Relaxed structures from a DFT study of Al(NMe2)3 adsorbed on bare Cu(111)

They can include metastable forms and reference structures, such as a clean host or a free molecule. Learned potentials proposed many of the starting structures, and made any amorphous part.

A slab (AlC6Cu108H18N3), relaxed in r2SCAN+rVV10 with the first 54 atoms held:
136
Lattice="13.0813 0 0 -6.5407 11.3288 0 0 0 30" pbc="T T F"
Cu 2.907 0 5
Cu 7.267 0 5
Cu 11.628 0 5
Cu 0.727 1.259 5
Cu 5.087 1.259 5
Cu 9.448 1.259 5
Cu -1.454 2.518 5
Cu 2.907 2.518 5
Cu 7.267 2.518 5
Cu 0.727 3.776 5
Cu 5.087 3.776 5
Cu 9.448 3.776 5
Cu -1.454 5.035 5
Cu 2.907 5.035 5
Cu 7.267 5.035 5
Cu -3.634 6.294 5
Cu 0.727 6.294 5
Cu 5.087 6.294 5
Cu -1.454 7.553 5
Cu 2.907 7.553 5
Cu 7.267 7.553 5
Cu -3.634 8.811 5
Cu 0.727 8.811 5
Cu 5.087 8.811 5
Cu -5.814 10.07 5
Cu -1.454 10.07 5
Cu 2.907 10.07 5
Cu 1.454 0 7.056
Cu 5.814 0 7.056
Cu 10.174 0 7.056
Cu -0.727 1.259 7.056
Cu 3.634 1.259 7.056
Cu 7.994 1.259 7.056
Cu 1.454 2.518 7.056
Cu 5.814 2.518 7.056
Cu 10.174 2.518 7.056
Cu -0.727 3.776 7.056
Cu 3.634 3.776 7.056
Cu 7.994 3.776 7.056
Cu -2.907 5.035 7.056
Cu 1.454 5.035 7.056
Cu 5.814 5.035 7.056
Cu -0.727 6.294 7.056
Cu 3.634 6.294 7.056
Cu 7.994 6.294 7.056
Cu -2.907 7.553 7.056
Cu 1.454 7.553 7.056
Cu 5.814 7.553 7.056
Cu -5.087 8.811 7.056
Cu -0.727 8.811 7.056
Cu 3.634 8.811 7.056
Cu -2.907 10.07 7.056
Cu 1.454 10.07 7.056
Cu 5.814 10.07 7.056
Cu 2.171 1.247 9.098
Cu 6.533 1.238 9.085
Cu 10.896 1.25 9.084
Cu -0.015 2.504 9.085
Cu 4.354 2.503 9.095
Cu 8.729 2.518 9.131
Cu 2.172 3.763 9.092
Cu 6.534 3.762 9.089
Cu -0.025 5.019 9.125
Cu 4.359 5.024 9.092
Cu 8.724 4.999 9.133
Cu -2.173 6.261 9.133
Cu 2.179 6.278 9.087
Cu 6.536 6.285 9.09
Cu -0.007 7.54 9.09
Cu 4.355 7.541 9.097
Cu 8.714 7.539 9.086
Cu -2.194 8.798 9.091
Cu 2.173 8.798 9.095
Cu 6.532 8.802 9.096
Cu -4.372 10.06 9.096
Cu -0.012 10.051 9.091
Cu 4.351 10.056 9.098
Cu -2.19 11.313 9.095
Cu 2.172 11.315 9.092
Cu 6.53 11.32 9.101
Cu 10.88 3.791 9.19
Cu 0.72 1.23 11.132
Cu 5.065 1.229 11.133
Cu 9.453 1.202 11.11
Cu 2.905 2.491 11.136
Cu 7.212 2.48 11.095
Cu 11.62 2.479 11.135
Cu 0.742 3.724 11.106
Cu 5.065 3.757 11.135
Cu 2.905 5.014 11.119
Cu 7.223 5.025 11.109
Cu 0.755 6.308 11.1
Cu 5.072 6.279 11.139
Cu 9.422 6.301 11.099
Cu 2.909 7.538 11.135
Cu 7.25 7.54 11.131
Cu -1.454 7.569 11.109
Cu -3.649 8.801 11.131
Cu 0.722 8.803 11.137
Cu 5.079 8.793 11.14
Cu 2.898 10.041 11.14
Cu 7.257 10.047 11.138
Cu -1.466 10.058 11.138
Cu -3.647 11.307 11.136
Cu 0.712 11.3 11.119
Cu 5.079 11.297 11.136
Cu -1.405 5.05 11.346
Cu 9.392 3.737 11.35
Al 11.044 3.488 13.409
N -1.168 5.175 13.434
H 0.327 1.659 13.529
H 7.497 2.278 13.457
N 9.162 3.604 13.491
H 0.671 4.104 13.533
H 9.083 1.482 13.591
H 0.833 5.865 13.649
H -2.676 6.658 13.611
H 8.75 5.676 13.689
H 7.335 4.634 13.761
C 8.503 2.358 13.9
C 0.205 5.009 13.937
H -1.037 7.237 13.869
C -1.713 6.39 14.045
C 8.391 4.716 14.053
H 12.567 0.377 14.403
C -0.222 1.439 14.452
N 11.727 2.319 14.605
H 8.382 2.319 14.991
H 0.209 4.926 15.032
H -1.832 6.273 15.132
H 8.435 4.712 15.151
H 0.485 1.547 15.29
H 10.598 1.08 15.923
C 11.053 2.082 15.864
H 10.262 2.818 16.034
H 11.758 2.165 16.704

A slab (AlC6Cu108H18N3), relaxed in rev-vdW-DF2 with the first 54 atoms held:
136
Lattice="13.2553 0 0 -6.6277 11.4794 0 0 0 30.399" pbc="T T F"
Cu 2.946 0 5.066
Cu 7.364 0 5.066
Cu 11.783 0 5.066
Cu 0.737 1.276 5.066
Cu 5.155 1.276 5.066
Cu 9.574 1.276 5.066
Cu -1.473 2.551 5.066
Cu 2.946 2.551 5.066
Cu 7.364 2.551 5.066
Cu 0.737 3.826 5.066
Cu 5.155 3.826 5.066
Cu 9.574 3.826 5.066
Cu -1.473 5.102 5.066
Cu 2.946 5.102 5.066
Cu 7.364 5.102 5.066
Cu -3.682 6.378 5.066
Cu 0.737 6.378 5.066
Cu 5.155 6.378 5.066
Cu -1.473 7.654 5.066
Cu 2.946 7.654 5.066
Cu 7.364 7.654 5.066
Cu -3.682 8.928 5.066
Cu 0.737 8.928 5.066
Cu 5.155 8.928 5.066
Cu -5.891 10.204 5.066
Cu -1.473 10.204 5.066
Cu 2.946 10.204 5.066
Cu 1.473 0 7.15
Cu 5.891 0 7.15
Cu 10.309 0 7.15
Cu -0.737 1.276 7.15
Cu 3.682 1.276 7.15
Cu 8.1 1.276 7.15
Cu 1.473 2.551 7.15
Cu 5.891 2.551 7.15
Cu 10.309 2.551 7.15
Cu -0.737 3.826 7.15
Cu 3.682 3.826 7.15
Cu 8.1 3.826 7.15
Cu -2.946 5.102 7.15
Cu 1.473 5.102 7.15
Cu 5.891 5.102 7.15
Cu -0.737 6.378 7.15
Cu 3.682 6.378 7.15
Cu 8.1 6.378 7.15
Cu -2.946 7.654 7.15
Cu 1.473 7.654 7.15
Cu 5.891 7.654 7.15
Cu -5.155 8.928 7.15
Cu -0.737 8.928 7.15
Cu 3.682 8.928 7.15
Cu -2.946 10.204 7.15
Cu 1.473 10.204 7.15
Cu 5.891 10.204 7.15
Cu 6.617 1.25 9.201
Cu 2.197 1.259 9.215
Cu 11.039 1.266 9.205
Cu -0.022 2.534 9.206
Cu 4.41 2.532 9.214
Cu 2.2 3.809 9.208
Cu 6.618 3.809 9.205
Cu -0.03 5.081 9.245
Cu 4.415 5.087 9.211
Cu 2.206 6.358 9.204
Cu 6.621 6.365 9.207
Cu -0.009 7.638 9.206
Cu 4.411 7.638 9.216
Cu 8.828 7.635 9.204
Cu -2.225 8.911 9.209
Cu 2.2 8.911 9.215
Cu 6.617 8.914 9.216
Cu -4.432 10.188 9.216
Cu -0.014 10.181 9.211
Cu 4.407 10.187 9.217
Cu -2.222 11.459 9.214
Cu 2.199 11.462 9.21
Cu 6.614 11.465 9.217
Cu 8.845 2.55 9.25
Cu 11.023 3.838 9.324
Cu 8.839 5.06 9.252
Cu -2.203 6.338 9.253
Cu 7.303 2.508 11.234
Cu 0.75 3.766 11.246
Cu 0.762 6.386 11.242
Cu 9.549 6.373 11.246
Cu 0.725 1.24 11.274
Cu 5.129 1.239 11.282
Cu 9.575 1.211 11.255
Cu 2.94 2.517 11.285
Cu 11.766 2.507 11.304
Cu 5.129 3.8 11.285
Cu 2.94 5.074 11.268
Cu 7.316 5.084 11.251
Cu 5.137 6.355 11.288
Cu 2.944 7.631 11.285
Cu 7.345 7.631 11.281
Cu -1.476 7.661 11.254
Cu -3.699 8.908 11.282
Cu 0.728 8.913 11.288
Cu 5.143 8.902 11.289
Cu -1.489 10.184 11.288
Cu 2.934 10.168 11.29
Cu 7.35 10.174 11.288
Cu -3.7 11.45 11.285
Cu 0.719 11.445 11.268
Cu 5.143 11.441 11.284
Cu 9.511 3.78 11.518
Cu -1.421 5.11 11.519
H 7.595 2.341 13.646
Al 11.176 3.511 13.608
N -1.173 5.192 13.631
H 0.3 1.702 13.713
N 9.288 3.644 13.695
H 0.671 4.109 13.693
H 9.177 1.514 13.78
H -2.68 6.687 13.833
H 8.907 5.734 13.889
H 0.835 5.876 13.869
H 7.467 4.704 13.969
C 8.607 2.403 14.096
C 0.204 5.006 14.131
H -1.025 7.256 14.101
C 8.533 4.772 14.258
C -1.713 6.405 14.265
H 12.748 0.397 14.609
C -0.237 1.474 14.649
N 11.861 2.328 14.809
H 8.479 2.359 15.194
H 0.207 4.886 15.231
H 8.581 4.771 15.366
H -1.831 6.27 15.358
H 0.478 1.604 15.487
H 10.739 1.033 16.095
C 11.177 2.053 16.059
H 10.367 2.775 16.24
H 11.88 2.131 16.913

A slab (AlC6Cu108H18N3), relaxed in vdW-DF2 with the first 54 atoms held:
136
Lattice="13.7917 0 0 -6.8958 11.9439 0 0 0 31.629" pbc="T T F"
Cu 3.065 0 5.271
Cu 7.662 0 5.271
Cu 12.259 0 5.271
Cu 0.766 1.327 5.271
Cu 5.363 1.327 5.271
Cu 9.961 1.327 5.271
Cu -1.533 2.655 5.271
Cu 3.065 2.655 5.271
Cu 7.662 2.655 5.271
Cu 0.767 3.981 5.271
Cu 5.363 3.981 5.271
Cu 9.961 3.981 5.271
Cu -1.533 5.308 5.271
Cu 3.065 5.308 5.271
Cu 7.662 5.308 5.271
Cu -3.831 6.636 5.271
Cu 0.766 6.636 5.271
Cu 5.363 6.636 5.271
Cu -1.533 7.963 5.271
Cu 3.065 7.963 5.271
Cu 7.662 7.963 5.271
Cu -3.831 9.289 5.271
Cu 0.767 9.289 5.271
Cu 5.363 9.289 5.271
Cu -6.13 10.617 5.271
Cu -1.533 10.617 5.271
Cu 3.065 10.617 5.271
Cu 1.533 0 7.439
Cu 6.13 0 7.439
Cu 10.726 0 7.439
Cu -0.766 1.327 7.439
Cu 3.831 1.327 7.439
Cu 8.428 1.327 7.439
Cu 1.533 2.655 7.439
Cu 6.13 2.655 7.439
Cu 10.726 2.655 7.439
Cu -0.766 3.981 7.439
Cu 3.831 3.981 7.439
Cu 8.428 3.981 7.439
Cu -3.065 5.308 7.439
Cu 1.533 5.308 7.439
Cu 6.13 5.308 7.439
Cu -0.767 6.636 7.439
Cu 3.831 6.636 7.439
Cu 8.428 6.636 7.439
Cu -3.065 7.963 7.439
Cu 1.533 7.963 7.439
Cu 6.13 7.963 7.439
Cu -5.363 9.289 7.439
Cu -0.767 9.289 7.439
Cu 3.831 9.289 7.439
Cu -3.065 10.617 7.439
Cu 1.533 10.617 7.439
Cu 6.13 10.617 7.439
Cu 2.279 1.302 9.582
Cu 6.877 1.288 9.566
Cu 11.485 1.318 9.583
Cu -0.042 2.628 9.582
Cu 4.583 2.625 9.583
Cu 9.202 2.647 9.622
Cu 2.284 3.955 9.57
Cu 6.88 3.956 9.57
Cu 9.195 5.25 9.625
Cu -0.048 5.276 9.624
Cu 4.588 5.283 9.582
Cu -2.298 6.577 9.631
Cu 2.292 6.605 9.57
Cu 6.885 6.613 9.576
Cu -0.016 7.936 9.57
Cu 4.585 7.937 9.587
Cu 9.181 7.932 9.571
Cu -2.322 9.261 9.575
Cu 2.284 9.261 9.585
Cu 6.88 9.263 9.587
Cu -4.617 10.59 9.586
Cu -0.021 10.582 9.581
Cu 4.581 10.59 9.587
Cu -2.32 11.913 9.585
Cu 2.282 11.914 9.573
Cu 6.875 11.918 9.584
Cu 11.467 3.983 9.739
Cu 9.948 1.233 11.695
Cu 0.742 1.276 11.72
Cu 5.326 1.274 11.744
Cu 3.052 2.604 11.743
Cu 7.585 2.595 11.676
Cu 0.781 3.904 11.683
Cu 5.329 3.94 11.746
Cu 3.051 5.265 11.73
Cu 7.609 5.271 11.707
Cu 0.789 6.634 11.688
Cu 5.339 6.595 11.749
Cu 9.92 6.611 11.699
Cu 3.058 7.924 11.747
Cu 7.635 7.923 11.745
Cu -1.543 7.957 11.701
Cu -3.858 9.251 11.741
Cu 0.749 9.258 11.749
Cu -1.561 10.581 11.749
Cu -3.861 11.898 11.748
Cu 0.736 11.891 11.726
Cu 5.345 11.891 11.742
Cu 12.213 2.608 11.846
Cu 5.345 9.247 11.752
Cu 3.044 10.561 11.751
Cu 7.639 10.571 11.751
Cu 9.893 3.904 12.018
Cu -1.482 5.297 12.056
H 8.012 2.401 14.269
Al 11.567 3.659 14.344
N -1.318 5.337 14.291
H 9.573 1.577 14.428
H 0.384 2.155 14.363
N 9.691 3.714 14.44
H 0.606 4.39 14.359
H -2.888 6.784 14.438
H 0.647 6.146 14.533
H 7.84 4.751 14.633
H 9.254 5.796 14.655
H -1.273 7.428 14.696
C 8.992 2.44 14.761
C 0.087 5.242 14.798
C -1.922 6.566 14.885
H -0.294 0.657 15.002
C 8.876 4.833 14.982
C -0.156 1.73 15.211
N 12.355 2.415 15.427
H 8.821 2.346 15.841
H 0.102 5.129 15.89
H -2.046 6.466 15.973
H 0.488 1.814 16.099
H 8.862 4.814 16.081
H 11.332 0.781 16.382
C 11.649 1.818 16.574
H 10.768 2.401 16.842
H 12.309 1.799 17.452
